Relaxed structures: KHBr2

Films of KHBr2 with (100) faces were cut to different thicknesses. Each has the bulk's composition, and bare surfaces. Indices refer to the conventional cell of the ordered crystal (I4/mcm). The in-plane lattice was held at the bulk's, and all atoms relaxed.

The (100) surface of KHBr2 (I4/mcm), 3.6 Å film, relaxed in HSE06:
8
Lattice="7.4203 0 0 0 8.3944 0 0 0 15.4125" pbc="T T F"
Br 1.432 0 6.784
Br 5.988 4.197 6.784
H 0 0 7.706
K 3.71 2.099 7.706
H 0 4.197 7.706
K 3.71 6.296 7.706
Br 5.988 0 8.628
Br 1.432 4.197 8.628

The (100) surface of KHBr2 (I4/mcm), 3.6 Å film, relaxed in PBEsol:
8
Lattice="7.2695 0 0 0 8.2077 0 0 0 15.4125" pbc="T T F"
Br 1.402 0 6.729
Br 5.867 4.104 6.729
H 0 0 7.706
K 3.635 2.052 7.706
H 0 4.104 7.706
K 3.635 6.156 7.706
Br 5.867 0 8.683
Br 1.402 4.104 8.683

The (100) surface of KHBr2 (I4/mcm), 3.6 Å film, relaxed in r2SCAN:
8
Lattice="7.3623 0 0 0 8.1754 0 0 0 15.4125" pbc="T T F"
Br 1.399 0 6.73
Br 5.964 4.088 6.73
H 0 0 7.706
K 3.681 2.044 7.706
H 0 4.088 7.706
K 3.681 6.132 7.706
Br 5.964 0 8.682
Br 1.399 4.088 8.682

The (100) surface of KHBr2 (I4/mcm), 7.3 Å film, relaxed in HSE06:
16
Lattice="7.4203 0 0 0 8.3944 0 0 0 19.0472" pbc="T T F"
Br 1.747 0 6.376
Br 5.673 4.197 6.376
H 0.528 0 7.245
H 6.893 4.197 7.245
K 3.71 2.099 8.298
K 3.71 6.296 8.298
Br 6.255 0 8.458
Br 1.165 4.197 8.458
Br 2.545 0 10.589
Br 4.875 4.197 10.589
K 0 2.099 10.749
K 0 6.296 10.749
H 4.238 0 11.802
H 3.183 4.197 11.802
Br 5.457 0 12.671
Br 1.963 4.197 12.671

The (100) surface of KHBr2 (I4/mcm), 7.3 Å film, relaxed in PBEsol:
16
Lattice="7.2695 0 0 0 8.2077 0 0 0 19.0472" pbc="T T F"
Br 1.688 0 6.446
Br 5.581 4.104 6.446
H 0.439 0 7.394
H 6.831 4.104 7.394
K 3.635 2.052 8.176
K 3.635 6.156 8.176
Br 6.18 0 8.543
Br 1.089 4.104 8.543
Br 2.546 0 10.504
Br 4.724 4.104 10.504
K 0 2.052 10.871
K 0 6.156 10.871
H 4.074 0 11.654
H 3.196 4.104 11.654
Br 5.323 0 12.601
Br 1.946 4.104 12.601

The (100) surface of KHBr2 (I4/mcm), 7.3 Å film, relaxed in r2SCAN:
16
Lattice="7.3623 0 0 0 8.1754 0 0 0 19.0472" pbc="T T F"
Br 1.711 0 6.387
Br 5.651 4.088 6.387
H 0.496 0 7.304
H 6.866 4.088 7.304
K 3.681 2.044 8.225
K 3.681 6.132 8.225
Br 6.24 0 8.495
Br 1.122 4.088 8.495
Br 2.559 0 10.552
Br 4.804 4.088 10.552
K 0 2.044 10.822
K 0 6.132 10.822
H 4.177 0 11.743
H 3.185 4.088 11.743
Br 5.393 0 12.66
Br 1.97 4.088 12.66

The (100) surface of KHBr2 (I4/mcm), 10.9 Å film, relaxed in HSE06:
24
Lattice="7.4203 0 0 0 8.3944 0 0 0 22.6819" pbc="T T F"
Br 1.532 0 6.357
Br 5.888 4.197 6.357
H 0.357 0 7.35
H 7.063 4.197 7.35
K 3.71 2.099 7.976
K 3.71 6.296 7.976
Br 6.249 0 8.601
Br 1.171 4.197 8.601
Br 2.431 0 10.232
Br 4.989 4.197 10.232
H 3.71 0 11.341
K 0 2.099 11.341
H 3.71 4.197 11.341
K 0 6.296 11.341
Br 4.989 0 12.45
Br 2.431 4.197 12.45
Br 1.171 0 14.081
Br 6.249 4.197 14.081
K 3.71 2.099 14.706
K 3.71 6.296 14.706
H 7.063 0 15.332
H 0.357 4.197 15.332
Br 5.888 0 16.325
Br 1.532 4.197 16.325

The (100) surface of KHBr2 (I4/mcm), 10.9 Å film, relaxed in PBEsol:
24
Lattice="7.2695 0 0 0 8.2077 0 0 0 22.6819" pbc="T T F"
Br 1.5 0 6.464
Br 5.769 4.104 6.464
H 0.295 0 7.522
H 6.974 4.104 7.522
K 3.635 2.052 7.956
K 3.635 6.156 7.956
Br 6.144 0 8.718
Br 1.126 4.104 8.718
Br 2.371 0 10.205
Br 4.898 4.104 10.205
H 3.635 0 11.341
K 0 2.052 11.341
H 3.635 4.104 11.341
K 0 6.156 11.341
Br 4.898 0 12.477
Br 2.371 4.104 12.477
Br 1.126 0 13.964
Br 6.144 4.104 13.964
K 3.635 2.052 14.726
K 3.635 6.156 14.726
H 6.974 0 15.16
H 0.295 4.104 15.16
Br 5.769 0 16.218
Br 1.5 4.104 16.218

The (100) surface of KHBr2 (I4/mcm), 10.9 Å film, relaxed in r2SCAN:
24
Lattice="7.3623 0 0 0 8.1754 0 0 0 22.6819" pbc="T T F"
Br 1.491 0 6.395
Br 5.871 4.088 6.395
H 0.324 0 7.437
H 7.038 4.088 7.437
K 3.681 2.044 7.947
K 3.681 6.132 7.947
Br 6.217 0 8.674
Br 1.145 4.088 8.674
Br 2.414 0 10.214
Br 4.949 4.088 10.214
H 3.681 0 11.341
K 0 2.044 11.341
H 3.681 4.088 11.341
K 0 6.132 11.341
Br 4.949 0 12.468
Br 2.414 4.088 12.468
Br 1.145 0 14.008
Br 6.217 4.088 14.008
K 3.681 2.044 14.735
K 3.681 6.132 14.735
H 7.038 0 15.245
H 0.324 4.088 15.245
Br 5.871 0 16.287
Br 1.491 4.088 16.287

The (100) surface of KHBr2 (I4/mcm), 14.5 Å film, relaxed in HSE06:
32
Lattice="7.4203 0 0 0 8.3944 0 0 0 26.3167" pbc="T T F"
Br 1.622 0 6.105
Br 5.798 4.197 6.105
H 0.456 0 7.06
H 6.964 4.197 7.06
K 3.71 2.099 7.908
K 3.71 6.296 7.908
Br 6.254 0 8.33
Br 1.167 4.197 8.33
Br 2.494 0 10.137
Br 4.927 4.197 10.137
K 0 2.099 10.712
K 0 6.296 10.712
H 3.99 0 11.416
H 3.431 4.197 11.416
Br 5.129 0 12.435
Br 2.291 4.197 12.435
Br 1.419 0 13.882
Br 6.002 4.197 13.882
H 0.279 0 14.901
H 7.141 4.197 14.901
K 3.71 2.099 15.604
K 3.71 6.296 15.604
Br 6.204 0 16.18
Br 1.217 4.197 16.18
Br 2.543 0 17.986
Br 4.877 4.197 17.986
K 0 2.099 18.409
K 0 6.296 18.409
H 4.167 0 19.256
H 3.254 4.197 19.256
Br 5.332 0 20.211
Br 2.088 4.197 20.211

The (100) surface of KHBr2 (I4/mcm), 14.5 Å film, relaxed in PBEsol:
32
Lattice="7.2695 0 0 0 8.2077 0 0 0 26.3167" pbc="T T F"
Br 1.524 0 6.433
Br 5.746 4.104 6.433
H 0.328 0 7.487
H 6.941 4.104 7.487
K 3.635 2.052 7.965
K 3.635 6.156 7.965
Br 6.159 0 8.686
Br 1.11 4.104 8.686
Br 2.445 0 10.213
Br 4.825 4.104 10.213
K 0 2.052 11.184
K 0 6.156 11.184
H 3.719 0 11.427
H 3.551 4.104 11.427
Br 4.912 0 12.57
Br 2.358 4.104 12.57
Br 1.277 0 13.747
Br 5.993 4.104 13.747
H 0.084 0 14.89
H 7.186 4.104 14.89
K 3.635 2.052 15.132
K 3.635 6.156 15.132
Br 6.08 0 16.104
Br 1.19 4.104 16.104
Br 2.524 0 17.631
Br 4.745 4.104 17.631
K 0 2.052 18.352
K 0 6.156 18.352
H 3.963 0 18.83
H 3.306 4.104 18.83
Br 5.159 0 19.883
Br 2.111 4.104 19.883

The (100) surface of KHBr2 (I4/mcm), 14.5 Å film, relaxed in r2SCAN:
32
Lattice="7.3623 0 0 0 8.1754 0 0 0 26.3167" pbc="T T F"
Br 1.521 0 6.325
Br 5.841 4.088 6.325
H 0.365 0 7.356
H 6.997 4.088 7.356
K 3.681 2.044 7.941
K 3.681 6.132 7.941
Br 6.223 0 8.601
Br 1.139 4.088 8.601
Br 2.472 0 10.196
Br 4.89 4.088 10.196
K 0 2.044 11.1
K 0 6.132 11.1
H 3.786 0 11.435
H 3.576 4.088 11.435
Br 4.949 0 12.551
Br 2.413 4.088 12.551
Br 1.268 0 13.766
Br 6.094 4.088 13.766
H 0.105 0 14.882
H 7.258 4.088 14.882
K 3.681 2.044 15.216
K 3.681 6.132 15.216
Br 6.153 0 16.121
Br 1.209 4.088 16.121
Br 2.542 0 17.715
Br 4.82 4.088 17.715
K 0 2.044 18.375
K 0 6.132 18.375
H 4.046 0 18.96
H 3.316 4.088 18.96
Br 5.202 0 19.991
Br 2.16 4.088 19.991
